Relaxed structures from a DFT study of the reaction BH3(g) → BH2* + H* (dissociative adsorption) at the two atoms of one dimer (bare Ge and bare Ge) on otherwise H-covered Ge(001)-2×1

They can include metastable forms and reference structures, such as a clean host or a free molecule. Learned potentials proposed many of the starting structures, and made any amorphous part.

A slab (BGe112H49), relaxed in r2SCAN+rVV10 with the first 64 atoms held:
162
Lattice="16.001 0 0 0 16.001 0 0 0 25" pbc="T T F"
H 2 0.829 6
H 6 0.829 6
H 10.001 0.829 6
H 14.001 0.829 6
H 2 3.171 6
H 6 3.171 6
H 10.001 3.171 6
H 14.001 3.171 6
H 2 4.829 6
H 6 4.829 6
H 10.001 4.829 6
H 14.001 4.829 6
H 2 7.171 6
H 6 7.171 6
H 10.001 7.171 6
H 14.001 7.171 6
H 2 8.83 6
H 6 8.83 6
H 10.001 8.83 6
H 14.001 8.83 6
H 2 11.172 6
H 6 11.172 6
H 10.001 11.172 6
H 14.001 11.172 6
H 2 12.83 6
H 6 12.83 6
H 10.001 12.83 6
H 14.001 12.83 6
H 2 15.172 6
H 6 15.172 6
H 10.001 15.172 6
H 14.001 15.172 6
Ge 2 2 7
Ge 6 2 7
Ge 10.001 2 7
Ge 14.001 2 7
Ge 2 6 7
Ge 6 6 7
Ge 10.001 6 7
Ge 14.001 6 7
Ge 2 10.001 7
Ge 6 10.001 7
Ge 10.001 10.001 7
Ge 14.001 10.001 7
Ge 2 14.001 7
Ge 6 14.001 7
Ge 10.001 14.001 7
Ge 14.001 14.001 7
Ge 0 2 8.414
Ge 4 2 8.414
Ge 8.001 2 8.414
Ge 12.001 2 8.414
Ge 0 6 8.414
Ge 4 6 8.414
Ge 8.001 6 8.414
Ge 12.001 6 8.414
Ge 0 10.001 8.414
Ge 4 10.001 8.414
Ge 8.001 10.001 8.414
Ge 12.001 10.001 8.414
Ge 0 14.001 8.414
Ge 4 14.001 8.414
Ge 8.001 14.001 8.414
Ge 12.001 14.001 8.414
Ge 4.032 0 9.824
Ge 7.971 0 9.824
Ge 12.033 0 9.823
Ge 15.971 0 9.822
Ge 4.028 4 9.822
Ge 7.965 3.998 9.817
Ge 12.037 3.997 9.816
Ge 15.968 4.001 9.823
Ge 4.031 8 9.826
Ge 7.977 8.001 9.828
Ge 12.028 8 9.83
Ge 15.966 8.001 9.825
Ge 4.028 12.001 9.822
Ge 7.965 12.003 9.817
Ge 12.037 12.003 9.817
Ge 15.968 12 9.823
Ge 10.002 3.987 11.128
Ge 10.002 12.014 11.129
Ge 2 0 11.15
Ge 10.002 0 11.152
Ge 1.998 4 11.151
Ge 1.998 8 11.151
Ge 10.001 8 11.174
Ge 1.998 12 11.151
Ge 6.002 0 11.322
Ge 14.002 0 11.319
Ge 5.998 3.996 11.317
Ge 14 4.003 11.323
Ge 6.007 8 11.323
Ge 13.998 8 11.329
Ge 5.998 12.005 11.317
Ge 14 11.998 11.323
Ge 2 2 12.514
Ge 10.004 2.001 12.508
Ge 1.996 6 12.514
Ge 10.01 5.97 12.507
Ge 1.996 10.001 12.515
Ge 10.01 10.03 12.508
Ge 2 14.001 12.514
Ge 10.003 13.999 12.508
Ge 6 2 12.786
Ge 14.002 2 12.78
Ge 5.989 5.995 12.782
Ge 13.99 5.998 12.793
Ge 5.989 10.006 12.782
Ge 13.991 10.002 12.793
Ge 6 14.001 12.786
Ge 14.002 14.001 12.781
Ge 0.117 2 14.073
Ge 3.881 2 14.074
Ge 8.123 1.996 14.069
Ge 11.885 2 14.069
Ge 8.114 5.923 14.067
Ge 0.113 6 14.074
Ge 3.875 5.999 14.077
Ge 11.873 6.003 14.091
Ge 0.113 10.001 14.075
Ge 3.876 10.001 14.078
Ge 11.873 9.998 14.091
Ge 8.114 10.078 14.068
Ge 0.117 14.001 14.073
Ge 3.881 14 14.074
Ge 8.123 14.005 14.07
Ge 11.885 14 14.069
Ge 8.94 8 15.039
Ge 0.751 0 15.334
Ge 3.246 -0.001 15.335
Ge 8.759 0 15.33
Ge 11.253 0 15.329
Ge 0.749 4 15.335
Ge 3.244 3.998 15.337
Ge 11.268 3.991 15.35
Ge 0.748 8 15.336
Ge 3.243 8 15.337
Ge 0.749 12.001 15.336
Ge 3.245 12.002 15.338
Ge 11.268 12.009 15.35
Ge 8.777 3.965 15.366
Ge 11.399 8 15.43
Ge 8.777 12.036 15.366
H 8.755 7.998 16.736
H 0.215 -0.001 16.776
H 3.783 0 16.777
H 8.219 0 16.771
H 11.789 0 16.771
H 0.213 3.996 16.777
H 3.783 4 16.778
H 8.216 3.977 16.797
H 11.8 3.976 16.792
H 0.214 7.999 16.778
H 3.781 8 16.778
H 0.213 12.003 16.778
H 3.783 12.002 16.779
H 8.217 12.022 16.797
H 11.8 12.027 16.792
B 10.091 8.001 17.101
H 10.131 6.955 17.68
H 10.129 9.048 17.679

A slab (BGe112H49), relaxed in r2SCAN+rVV10 with the first 64 atoms held:
162
Lattice="16.001 0 0 0 16.001 0 0 0 25" pbc="T T F"
H 2 0.829 6
H 6 0.829 6
H 10.001 0.829 6
H 14.001 0.829 6
H 2 3.171 6
H 6 3.171 6
H 10.001 3.171 6
H 14.001 3.171 6
H 2 4.829 6
H 6 4.829 6
H 10.001 4.829 6
H 14.001 4.829 6
H 2 7.171 6
H 6 7.171 6
H 10.001 7.171 6
H 14.001 7.171 6
H 2 8.83 6
H 6 8.83 6
H 10.001 8.83 6
H 14.001 8.83 6
H 2 11.172 6
H 6 11.172 6
H 10.001 11.172 6
H 14.001 11.172 6
H 2 12.83 6
H 6 12.83 6
H 10.001 12.83 6
H 14.001 12.83 6
H 2 15.172 6
H 6 15.172 6
H 10.001 15.172 6
H 14.001 15.172 6
Ge 2 2 7
Ge 6 2 7
Ge 10.001 2 7
Ge 14.001 2 7
Ge 2 6 7
Ge 6 6 7
Ge 10.001 6 7
Ge 14.001 6 7
Ge 2 10.001 7
Ge 6 10.001 7
Ge 10.001 10.001 7
Ge 14.001 10.001 7
Ge 2 14.001 7
Ge 6 14.001 7
Ge 10.001 14.001 7
Ge 14.001 14.001 7
Ge 0 2 8.414
Ge 4 2 8.414
Ge 8.001 2 8.414
Ge 12.001 2 8.414
Ge 0 6 8.414
Ge 4 6 8.414
Ge 8.001 6 8.414
Ge 12.001 6 8.414
Ge 0 10.001 8.414
Ge 4 10.001 8.414
Ge 8.001 10.001 8.414
Ge 12.001 10.001 8.414
Ge 0 14.001 8.414
Ge 4 14.001 8.414
Ge 8.001 14.001 8.414
Ge 12.001 14.001 8.414
Ge 4.029 0 9.821
Ge 7.965 0 9.823
Ge 12.03 0 9.823
Ge 15.968 0 9.824
Ge 4.034 4 9.821
Ge 7.97 4.005 9.829
Ge 12.035 4.001 9.823
Ge 15.976 3.999 9.82
Ge 4.031 8 9.821
Ge 7.954 8.001 9.822
Ge 12.031 8 9.821
Ge 15.974 8.001 9.82
Ge 4.034 12.001 9.821
Ge 7.97 11.997 9.828
Ge 12.035 11.999 9.823
Ge 15.976 12.002 9.82
Ge 1.999 0 11.149
Ge 9.997 0 11.146
Ge 2.004 4 11.149
Ge 9.993 8 11.138
Ge 2.004 12.001 11.149
Ge 10.009 4 11.158
Ge 2.001 8.001 11.15
Ge 10.009 12.001 11.158
Ge 5.995 0 11.319
Ge 13.998 0 11.323
Ge 5.997 4.003 11.324
Ge 14.007 3.99 11.312
Ge 5.99 8.001 11.329
Ge 14.001 8.001 11.312
Ge 5.997 11.999 11.324
Ge 14.007 12.011 11.313
Ge 2 2 12.512
Ge 9.994 1.996 12.515
Ge 2.004 6 12.512
Ge 9.955 6.02 12.526
Ge 2.004 10.001 12.512
Ge 9.956 9.981 12.525
Ge 2 14.001 12.512
Ge 9.994 14.004 12.515
Ge 5.996 1.999 12.78
Ge 14 2 12.787
Ge 5.997 5.998 12.789
Ge 14.024 5.996 12.763
Ge 5.998 10.003 12.789
Ge 14.025 10.005 12.763
Ge 5.996 14.002 12.78
Ge 14 14.001 12.788
Ge 0.119 2 14.073
Ge 3.88 2.001 14.073
Ge 8.109 2.005 14.072
Ge 11.876 1.998 14.073
Ge 0.125 5.999 14.073
Ge 3.88 6.003 14.076
Ge 11.92 5.956 14.068
Ge 8.089 6.058 14.112
Ge 8.09 9.943 14.112
Ge 0.125 10.002 14.073
Ge 3.881 9.997 14.076
Ge 11.92 10.045 14.068
Ge 0.119 14.001 14.073
Ge 3.88 13.999 14.073
Ge 8.11 13.996 14.072
Ge 11.876 14.003 14.072
Ge 10.987 8.001 14.978
Ge 0.753 0 15.334
Ge 3.248 0 15.333
Ge 8.74 0 15.331
Ge 11.237 0 15.338
Ge 0.754 3.998 15.335
Ge 3.25 4.002 15.335
Ge 8.704 4.02 15.328
Ge 11.198 3.986 15.337
Ge 0.754 8 15.332
Ge 3.25 8.001 15.343
Ge 0.755 12.003 15.335
Ge 3.25 11.999 15.336
Ge 8.705 11.981 15.328
Ge 11.198 12.016 15.337
Ge 8.533 8 15.586
H 0.214 -0.001 16.774
H 3.783 0.001 16.775
H 8.208 -0.001 16.774
H 11.775 0.001 16.779
H 0.211 4.001 16.774
H 3.783 4 16.777
H 8.202 3.986 16.778
H 11.769 4.021 16.763
H 0.204 8 16.768
H 3.775 8.001 16.785
H 0.211 11.999 16.774
H 3.783 12.003 16.777
H 8.203 12.014 16.778
H 11.77 11.982 16.763
H 6.668 8.003 17.323
B 7.86 8.006 17.559
H 8.29 6.983 18.034
H 8.286 9.034 18.025
